Relaxed structures: Fm-3m Ni(111) on P-3m1 Sb2Te(0001)

3 cells of Ni(111) on 1 of Sb2Te(0001), with [11-2] along [11-20]; the film is strained by +1.6% and +1.6% in the plane and −1.7% along its normal. The learned potential PET-MAD placed the film on the substrate, for up to three pairs of terminations. DFT then relaxed up to 6 Å on each side of the interface, with the rest of the substrate held and the rest of the film rigid, and the same atoms of each slab alone.

The slab of P-3m1 Sb2Te(0001) alone (6 Sb and 3 Te atoms), relaxed in r2SCAN+rVV10:
9
Lattice="4.3157 0 0 -2.1579 3.7375 0 0 0 28.8" pbc="T T F"
Te 0 2.493 6.833
Sb 2.163 1.25 8.512
Te 0.001 0.002 10.475
Sb 0 2.492 12.394
Te 2.158 1.246 14.085
Sb 0 0 16.636
Sb 0.004 2.49 18.155
Sb 2.203 1.216 20.498
Sb -2.11 3.707 22.021

The strained slab of Fm-3m Ni(111) alone (18 Ni atoms), relaxed in r2SCAN+rVV10:
18
Lattice="4.3157 0 0 -2.1579 3.7375 0 0 0 23.04" pbc="T T F"
Ni 0.712 1.242 6.592
Ni 2.87 2.487 6.592
Ni 0.712 3.733 6.592
Ni 2.15 1.24 8.547
Ni -0.008 2.485 8.547
Ni 2.15 3.731 8.547
Ni 3.59 1.242 10.522
Ni 1.432 2.488 10.522
Ni -0.726 3.733 10.522
Ni 0.711 1.239 12.504
Ni 2.869 2.485 12.504
Ni 0.711 3.731 12.504
Ni 2.15 1.239 14.472
Ni -0.008 2.485 14.472
Ni 2.15 3.731 14.472
Ni 3.588 1.239 16.44
Ni 1.43 2.485 16.44
Ni -0.727 3.731 16.44

The interface (18 Ni, 6 Sb and 3 Te atoms), relaxed in r2SCAN+rVV10:
27
Lattice="4.3157 0 0 -2.1579 3.7375 0 0 0 40.32" pbc="T T F"
Sb 0.004 0.003 6.591
Sb 0.005 2.499 8.107
Sb 2.154 1.243 10.409
Sb 0 0 11.922
Te 0 2.492 14.473
Sb 2.158 1.246 16.164
Te -2.147 3.729 18.125
Sb -0.005 2.491 20.043
Te 2.175 1.237 21.853
Ni 0.701 1.234 23.968
Ni -1.44 2.502 23.972
Ni 0.722 3.722 23.973
Ni -0.006 2.49 25.935
Ni 2.152 3.736 25.937
Ni 2.151 1.245 25.953
Ni 1.435 0.007 27.918
Ni -0.721 1.253 27.919
Ni 1.436 2.501 27.918
Ni 2.879 0.016 29.903
Ni 0.721 1.262 29.903
Ni -1.437 2.508 29.903
Ni 0.001 0.016 31.871
Ni 2.159 1.262 31.871
Ni 0.001 2.508 31.871
Ni 1.44 0.016 33.839
Ni -0.718 1.262 33.839
Ni 1.44 2.508 33.839

The slab of P-3m1 Sb2Te(0001) alone (6 Sb and 3 Te atoms), relaxed in r2SCAN+rVV10:
9
Lattice="4.3157 0 0 -2.1579 3.7375 0 0 0 28.8" pbc="T T F"
Sb 0.004 0.003 6.831
Sb 0.005 2.499 8.347
Sb 2.154 1.243 10.648
Sb 0 0 12.162
Te 0 2.492 14.713
Sb 2.158 1.246 16.404
Te -2.144 3.729 18.36
Sb -0.017 2.499 20.325
Te 2.173 1.236 21.999
